Relaxed crystal structures

MgCdTeSe (R3m), relaxed in HSEsol:
{"group": "R3m", "cell": {"a": 4.396, "c": 21.517}, "sites": [["Mg", "3a", 0, 0, 0], ["Cd", "3a", 0, 0, 0.4867], ["Te", "3a", 0, 0, 0.8704], ["Se", "3a", 0, 0, 0.3645]]}

Mg8Cd7SnTe8Se8 (P1), relaxed in HSEsol:
{"group": "P1", "cell": {"a": 9.921, "b": 9.923, "c": 11.675, "alpha": 64.15, "beta": 91.35, "gamma": 108.7}, "sites": [["Mg", "1a", 0.2498, 0.5001, 0.7501], ["Mg", "1a", 0.7345, 0.5088, 0.2617], ["Mg", "1a", 0.1183, 0.7545, 0.3791], ["Mg", "1a", 0.6075, 0.7588, 0.8854], ["Mg", "1a", 0.9978, -0.0034, -0.0006], ["Mg", "1a", 0.4896, 0.0037, 0.5079], ["Mg", "1a", 0.8744, 0.2487, 0.6238], ["Mg", "1a", 0.3575, 0.2538, 0.1355], ["Sn", "1a", 0.8294, 0.3677, 0.9239], ["Cd", "1a", 0.3213, 0.3683, 0.4334], ["Cd", "1a", 0.7063, 0.6232, 0.5585], ["Cd", "1a", 0.1923, 0.6099, 0.0587], ["Cd", "1a", 0.5696, 0.8719, 0.1831], ["Cd", "1a", 0.0727, 0.8676, 0.6806], ["Cd", "1a", 0.449, 0.1218, 0.8077], ["Cd", "1a", 0.9417, 0.1178, 0.2986], ["Te", "1a", 0.5331, 0.1603, 0.0244], ["Te", "1a", 0.0447, 0.1526, 0.5088], ["Te", "1a", 0.4296, 0.411, 0.6392], ["Te", "1a", 0.9072, 0.4109, 0.1497], ["Te", "1a", 0.2916, 0.656, 0.2672], ["Te", "1a", 0.7861, 0.6688, 0.7729], ["Te", "1a", 0.1745, 0.8999, 0.8922], ["Te", "1a", 0.6649, 0.906, 0.3963], ["Se", "1a", 1.0242, 0.2578, 0.8022], ["Se", "1a", 0.4861, 0.278, 0.3276], ["Se", "1a", 0.8663, 0.529, 0.4538], ["Se", "1a", 0.3595, 0.5254, 0.9513], ["Se", "1a", 0.7355, 0.7823, 0.0779], ["Se", "1a", 0.2375, 0.7756, 0.5764], ["Se", "1a", 0.6136, 0.0327, 0.7011], ["Se", "1a", 0.1079, 0.0257, 0.198]]}

Mg8Cd8OTe8Se7 (P1), relaxed in HSEsol:
{"group": "P1", "cell": {"a": 9.679, "b": 9.693, "c": 11.46, "alpha": 64.86, "beta": 90.12, "gamma": 107.52}, "sites": [["Mg", "1a", 0.2498, 0.5001, 0.7501], ["Mg", "1a", 0.8099, 0.5483, 0.2382], ["Mg", "1a", 0.173, 0.8014, 0.3589], ["Mg", "1a", 0.674, 0.7855, 0.8644], ["Mg", "1a", 1.0514, 0.1008, -0.0486], ["Mg", "1a", 0.5539, 0.0385, 0.4961], ["Mg", "1a", 0.9514, 0.2989, 0.6527], ["Mg", "1a", 0.4303, 0.2986, 0.11], ["Cd", "1a", 0.8994, 0.3996, 0.9031], ["Cd", "1a", 0.3846, 0.4078, 0.4149], ["Cd", "1a", 0.7521, 0.6544, 0.5402], ["Cd", "1a", 0.2592, 0.6662, 0.0358], ["Cd", "1a", 0.6358, 0.9068, 0.1617], ["Cd", "1a", 0.138, 0.9126, 0.6615], ["Cd", "1a", 0.5078, 0.1561, 0.7856], ["Cd", "1a", 1.0113, 0.1617, 0.2929], ["Te", "1a", 0.6142, 0.2001, -0.0052], ["Te", "1a", 0.1012, 0.2022, 0.5075], ["Te", "1a", 0.468, 0.4454, 0.6315], ["Te", "1a", 0.9812, 0.4464, 0.1175], ["Te", "1a", 0.3542, 0.6988, 0.2502], ["Te", "1a", 0.8603, 0.6892, 0.751], ["Te", "1a", 0.2231, 0.9571, 0.8756], ["Te", "1a", 0.7306, 0.9471, 0.375], ["O", "1a", 1.0511, 0.3178, 0.8061], ["Se", "1a", 0.5551, 0.3168, 0.308], ["Se", "1a", 0.9286, 0.5575, 0.4437], ["Se", "1a", 0.4135, 0.5637, 0.9235], ["Se", "1a", 0.813, 0.8291, 0.0488], ["Se", "1a", 0.2967, 0.8039, 0.5621], ["Se", "1a", 0.6914, 0.0715, 0.6866], ["Se", "1a", 0.1734, 0.0784, 0.1687]]}

PbMg7Cd8Te8Se8 (P1), relaxed in HSEsol:
{"group": "P1", "cell": {"a": 9.847, "b": 9.849, "c": 11.685, "alpha": 65.59, "beta": 88.94, "gamma": 106.58}, "sites": [["Pb", "1a", 0.2336, 0.509, 0.7595], ["Mg", "1a", 0.7528, 0.4998, 0.2491], ["Mg", "1a", 0.1184, 0.7586, 0.3641], ["Mg", "1a", 0.6369, 0.7537, 0.878], ["Mg", "1a", 0.9972, -0.0088, 0.0001], ["Mg", "1a", 0.5032, 0.0083, 0.4953], ["Mg", "1a", 0.8618, 0.2452, 0.6199], ["Mg", "1a", 0.3782, 0.245, 0.136], ["Cd", "1a", 0.8235, 0.3584, 0.9265], ["Cd", "1a", 0.3274, 0.3679, 0.4273], ["Cd", "1a", 0.7045, 0.6181, 0.5508], ["Cd", "1a", 0.211, 0.6148, 0.0547], ["Cd", "1a", 0.58, 0.8644, 0.1774], ["Cd", "1a", 0.0798, 0.8735, 0.6685], ["Cd", "1a", 0.4515, 0.111, 0.8042], ["Cd", "1a", 0.955, 0.1181, 0.2968], ["Te", "1a", 0.5485, 0.1481, 0.0137], ["Te", "1a", 0.0508, 0.158, 0.5061], ["Te", "1a", 0.4284, 0.4013, 0.6383], ["Te", "1a", 0.9323, 0.405, 0.1298], ["Te", "1a", 0.3031, 0.6549, 0.2636], ["Te", "1a", 0.8084, 0.6508, 0.7597], ["Te", "1a", 0.178, 0.8959, 0.8833], ["Te", "1a", 0.6803, 0.9042, 0.385], ["Se", "1a", 0.9683, 0.2414, 0.8214], ["Se", "1a", 0.5035, 0.2787, 0.3224], ["Se", "1a", 0.8723, 0.5242, 0.442], ["Se", "1a", 0.3972, 0.5235, 0.9664], ["Se", "1a", 0.7511, 0.77, 0.0738], ["Se", "1a", 0.2507, 0.8076, 0.5393], ["Se", "1a", 0.6175, 0.0165, 0.6942], ["Se", "1a", 0.1241, 0.0298, 0.185]]}

Mg7HgCd8Te8Se8 (P1), relaxed in HSEsol:
{"group": "P1", "cell": {"a": 9.836, "b": 9.838, "c": 11.641, "alpha": 64.98, "beta": 90.02, "gamma": 107.45}, "sites": [["Hg", "1a", 0.2585, 0.4954, 0.7449], ["Mg", "1a", 0.7496, 0.5001, 0.2496], ["Mg", "1a", 0.125, 0.7503, 0.3743], ["Mg", "1a", 0.6257, 0.75, 0.8751], ["Mg", "1a", 0.9997, -0.0004, 0.0006], ["Mg", "1a", 0.5002, 0.0003, 0.5], ["Mg", "1a", 0.8746, 0.2505, 0.6243], ["Mg", "1a", 0.3744, 0.2487, 0.1252], ["Cd", "1a", 0.8309, 0.3655, 0.9262], ["Cd", "1a", 0.3285, 0.3645, 0.4225], ["Cd", "1a", 0.7098, 0.6185, 0.5496], ["Cd", "1a", 0.2045, 0.6153, 0.0508], ["Cd", "1a", 0.5806, 0.8651, 0.1758], ["Cd", "1a", 0.0802, 0.8648, 0.6767], ["Cd", "1a", 0.456, 0.1104, 0.8037], ["Cd", "1a", 0.9552, 0.1153, 0.3011], ["Te", "1a", 0.5531, 0.153, 0.0119], ["Te", "1a", 0.0523, 0.1525, 0.512], ["Te", "1a", 0.4349, 0.3989, 0.6321], ["Te", "1a", 0.9276, 0.4028, 0.137], ["Te", "1a", 0.3031, 0.6536, 0.2613], ["Te", "1a", 0.803, 0.6526, 0.7621], ["Te", "1a", 0.1774, 0.9031, 0.8869], ["Te", "1a", 0.6777, 0.9032, 0.3864], ["Se", "1a", 0.9943, 0.2701, 0.8201], ["Se", "1a", 0.499, 0.2731, 0.3183], ["Se", "1a", 0.8745, 0.5238, 0.4429], ["Se", "1a", 0.3751, 0.524, 0.9475], ["Se", "1a", 0.7486, 0.7734, 0.0693], ["Se", "1a", 0.2481, 0.7779, 0.5664], ["Se", "1a", 0.6243, 0.0226, 0.6938], ["Se", "1a", 0.1229, 0.0235, 0.1942]]}

Mg7Cd8ZnTe8Se8 (P1), relaxed in HSEsol:
{"group": "P1", "cell": {"a": 9.794, "b": 9.796, "c": 11.589, "alpha": 64.97, "beta": 90.04, "gamma": 107.47}, "sites": [["Zn", "1a", 0.2544, 0.4978, 0.7474], ["Mg", "1a", 0.7487, 0.5002, 0.2495], ["Mg", "1a", 0.1257, 0.7458, 0.3778], ["Mg", "1a", 0.622, 0.7505, 0.8726], ["Mg", "1a", 1.0021, 0.0027, -0.0009], ["Mg", "1a", 0.4991, -0.0025, 0.5016], ["Mg", "1a", 0.8792, 0.2519, 0.6255], ["Mg", "1a", 0.3746, 0.2509, 0.1221], ["Cd", "1a", 0.8361, 0.3674, 0.9244], ["Cd", "1a", 0.3297, 0.3652, 0.4267], ["Cd", "1a", 0.7038, 0.6147, 0.552], ["Cd", "1a", 0.2055, 0.6135, 0.0476], ["Cd", "1a", 0.5807, 0.865, 0.1749], ["Cd", "1a", 0.0827, 0.8604, 0.6772], ["Cd", "1a", 0.4554, 0.1178, 0.801], ["Cd", "1a", 0.9565, 0.114, 0.3014], ["Te", "1a", 0.5568, 0.1554, 0.0108], ["Te", "1a", 0.0535, 0.1492, 0.5135], ["Te", "1a", 0.4235, 0.4056, 0.6387], ["Te", "1a", 0.9277, 0.4021, 0.138], ["Te", "1a", 0.3027, 0.6523, 0.2592], ["Te", "1a", 0.8027, 0.6533, 0.7621], ["Te", "1a", 0.1785, 0.9033, 0.8868], ["Te", "1a", 0.6776, 0.903, 0.3862], ["Se", "1a", 1.0102, 0.2826, 0.8163], ["Se", "1a", 0.4968, 0.2723, 0.3191], ["Se", "1a", 0.872, 0.5227, 0.4446], ["Se", "1a", 0.3692, 0.5223, 0.9355], ["Se", "1a", 0.749, 0.7747, 0.0664], ["Se", "1a", 0.2497, 0.7617, 0.576], ["Se", "1a", 0.6249, 0.0273, 0.6933], ["Se", "1a", 0.1247, 0.0209, 0.1956]]}

Mg7Cd8BeTe8Se8 (P1), relaxed in HSEsol:
{"group": "P1", "cell": {"a": 9.746, "b": 9.748, "c": 11.525, "alpha": 64.92, "beta": 90.1, "gamma": 107.54}, "sites": [["Be", "1a", 0.2533, 0.4987, 0.7478], ["Mg", "1a", 0.747, 0.5006, 0.249], ["Mg", "1a", 0.1265, 0.7402, 0.3817], ["Mg", "1a", 0.617, 0.7511, 0.8692], ["Mg", "1a", 1.005, 0.0072, -0.003], ["Mg", "1a", 0.4971, -0.0062, 0.5036], ["Mg", "1a", 0.8846, 0.2541, 0.6265], ["Mg", "1a", 0.3742, 0.2534, 0.1178], ["Cd", "1a", 0.8434, 0.3703, 0.9217], ["Cd", "1a", 0.3299, 0.3658, 0.4302], ["Cd", "1a", 0.6976, 0.6115, 0.5545], ["Cd", "1a", 0.2058, 0.6111, 0.0429], ["Cd", "1a", 0.5805, 0.8652, 0.1732], ["Cd", "1a", 0.0855, 0.8538, 0.6786], ["Cd", "1a", 0.4547, 0.1251, 0.7987], ["Cd", "1a", 0.9576, 0.1123, 0.3022], ["Te", "1a", 0.5615, 0.1592, 0.0091], ["Te", "1a", 0.0545, 0.1445, 0.5162], ["Te", "1a", 0.4122, 0.412, 0.6445], ["Te", "1a", 0.9273, 0.4011, 0.1396], ["Te", "1a", 0.302, 0.6508, 0.2563], ["Te", "1a", 0.8017, 0.6539, 0.7625], ["Te", "1a", 0.1795, 0.904, 0.8867], ["Te", "1a", 0.6767, 0.9028, 0.3857], ["Se", "1a", 1.0281, 0.2972, 0.8116], ["Se", "1a", 0.4939, 0.2713, 0.3194], ["Se", "1a", 0.8691, 0.5218, 0.4461], ["Se", "1a", 0.3618, 0.5206, 0.9216], ["Se", "1a", 0.7493, 0.7766, 0.0626], ["Se", "1a", 0.2509, 0.743, 0.587], ["Se", "1a", 0.6254, 0.0326, 0.6924], ["Se", "1a", 0.1263, 0.018, 0.1973]]}

Mg8Cd8Te8Se7S (P1), relaxed in HSEsol:
{"group": "P1", "cell": {"a": 9.794, "b": 9.796, "c": 11.592, "alpha": 64.99, "beta": 90, "gamma": 107.44}, "sites": [["Mg", "1a", 0.2498, 0.5001, 0.7501], ["Mg", "1a", 0.7616, 0.5093, 0.2479], ["Mg", "1a", 0.1341, 0.7601, 0.3719], ["Mg", "1a", 0.6341, 0.7564, 0.8732], ["Mg", "1a", 1.0096, 0.0194, -0.009], ["Mg", "1a", 0.5104, 0.0075, 0.4996], ["Mg", "1a", 0.8896, 0.2595, 0.6305], ["Mg", "1a", 0.3857, 0.2594, 0.1223], ["Cd", "1a", 0.845, 0.371, 0.9211], ["Cd", "1a", 0.3411, 0.3734, 0.424], ["Cd", "1a", 0.7145, 0.6228, 0.5494], ["Cd", "1a", 0.2155, 0.625, 0.0485], ["Cd", "1a", 0.5911, 0.8734, 0.1734], ["Cd", "1a", 0.0912, 0.8739, 0.6735], ["Cd", "1a", 0.4659, 0.1229, 0.7987], ["Cd", "1a", 0.9662, 0.1244, 0.2997], ["Te", "1a", 0.5652, 0.1625, 0.0087], ["Te", "1a", 0.0625, 0.1623, 0.5111], ["Te", "1a", 0.4358, 0.4109, 0.6359], ["Te", "1a", 0.938, 0.4113, 0.1329], ["Te", "1a", 0.3129, 0.6617, 0.2598], ["Te", "1a", 0.8139, 0.6592, 0.7604], ["Te", "1a", 0.1868, 0.9134, 0.8846], ["Te", "1a", 0.6882, 0.9114, 0.3847], ["S", "1a", 1.0079, 0.2824, 0.8173], ["Se", "1a", 0.5096, 0.2818, 0.3171], ["Se", "1a", 0.8841, 0.53, 0.4442], ["Se", "1a", 0.3809, 0.5311, 0.9403], ["Se", "1a", 0.7609, 0.7841, 0.0654], ["Se", "1a", 0.2579, 0.7794, 0.5677], ["Se", "1a", 0.6368, 0.0326, 0.6929], ["Se", "1a", 0.1332, 0.0343, 0.1892]]}

SrMg7Cd8Te8Se8 (P1), relaxed in HSEsol:
{"group": "P1", "cell": {"a": 9.871, "b": 9.876, "c": 11.696, "alpha": 65.46, "beta": 89.17, "gamma": 106.78}, "sites": [["Sr", "1a", 0.2261, 0.5128, 0.7626], ["Mg", "1a", 0.754, 0.4999, 0.2495], ["Mg", "1a", 0.1196, 0.7617, 0.3644], ["Mg", "1a", 0.6359, 0.7508, 0.8797], ["Mg", "1a", 0.9953, -0.0086, 0], ["Mg", "1a", 0.5028, 0.0085, 0.4943], ["Mg", "1a", 0.8602, 0.2446, 0.6211], ["Mg", "1a", 0.3769, 0.2466, 0.1352], ["Cd", "1a", 0.8157, 0.3557, 0.9291], ["Cd", "1a", 0.3323, 0.3665, 0.4283], ["Cd", "1a", 0.7053, 0.615, 0.5499], ["Cd", "1a", 0.2103, 0.6171, 0.06], ["Cd", "1a", 0.5805, 0.8642, 0.1785], ["Cd", "1a", 0.0765, 0.8801, 0.6681], ["Cd", "1a", 0.4538, 0.1099, 0.8013], ["Cd", "1a", 0.954, 0.1182, 0.2975], ["Te", "1a", 0.5432, 0.1445, 0.0148], ["Te", "1a", 0.0514, 0.1638, 0.5043], ["Te", "1a", 0.4332, 0.3981, 0.6375], ["Te", "1a", 0.9321, 0.4053, 0.1293], ["Te", "1a", 0.3039, 0.6544, 0.2681], ["Te", "1a", 0.8081, 0.6506, 0.7596], ["Te", "1a", 0.1778, 0.8968, 0.8843], ["Te", "1a", 0.6804, 0.9029, 0.3867], ["Se", "1a", 0.9625, 0.241, 0.8241], ["Se", "1a", 0.505, 0.2787, 0.3203], ["Se", "1a", 0.8756, 0.5252, 0.4414], ["Se", "1a", 0.3934, 0.5255, 0.9689], ["Se", "1a", 0.7502, 0.7694, 0.0748], ["Se", "1a", 0.2474, 0.8128, 0.5406], ["Se", "1a", 0.618, 0.0127, 0.6944], ["Se", "1a", 0.1226, 0.0314, 0.1848]]}

CaMg7Cd8Te8Se8 (P1), relaxed in HSEsol:
{"group": "P1", "cell": {"a": 9.859, "b": 9.866, "c": 11.676, "alpha": 65.23, "beta": 89.57, "gamma": 107.09}, "sites": [["Ca", "1a", 0.2387, 0.5056, 0.7554], ["Mg", "1a", 0.7519, 0.5, 0.2501], ["Mg", "1a", 0.1219, 0.758, 0.3683], ["Mg", "1a", 0.631, 0.7501, 0.8786], ["Mg", "1a", 0.9958, -0.0053, 0.0006], ["Mg", "1a", 0.5011, 0.0055, 0.4963], ["Mg", "1a", 0.8652, 0.2464, 0.6229], ["Mg", "1a", 0.3757, 0.2481, 0.1309], ["Cd", "1a", 0.8208, 0.3601, 0.9281], ["Cd", "1a", 0.3309, 0.3657, 0.426], ["Cd", "1a", 0.7069, 0.6159, 0.5496], ["Cd", "1a", 0.2069, 0.6169, 0.0565], ["Cd", "1a", 0.5799, 0.8648, 0.1777], ["Cd", "1a", 0.0771, 0.8741, 0.6721], ["Cd", "1a", 0.4545, 0.1105, 0.8015], ["Cd", "1a", 0.9539, 0.1172, 0.2992], ["Te", "1a", 0.5464, 0.148, 0.0134], ["Te", "1a", 0.0514, 0.1595, 0.5076], ["Te", "1a", 0.4338, 0.3986, 0.6351], ["Te", "1a", 0.9293, 0.4044, 0.1328], ["Te", "1a", 0.303, 0.654, 0.2656], ["Te", "1a", 0.8048, 0.6518, 0.7606], ["Te", "1a", 0.177, 0.9002, 0.8857], ["Te", "1a", 0.6788, 0.9029, 0.3869], ["Se", "1a", 0.9753, 0.2537, 0.8226], ["Se", "1a", 0.5021, 0.2765, 0.3192], ["Se", "1a", 0.8754, 0.5248, 0.4423], ["Se", "1a", 0.3846, 0.5251, 0.9599], ["Se", "1a", 0.7486, 0.7709, 0.0731], ["Se", "1a", 0.2471, 0.7979, 0.5521], ["Se", "1a", 0.62, 0.0162, 0.6944], ["Se", "1a", 0.1221, 0.0287, 0.1887]]}
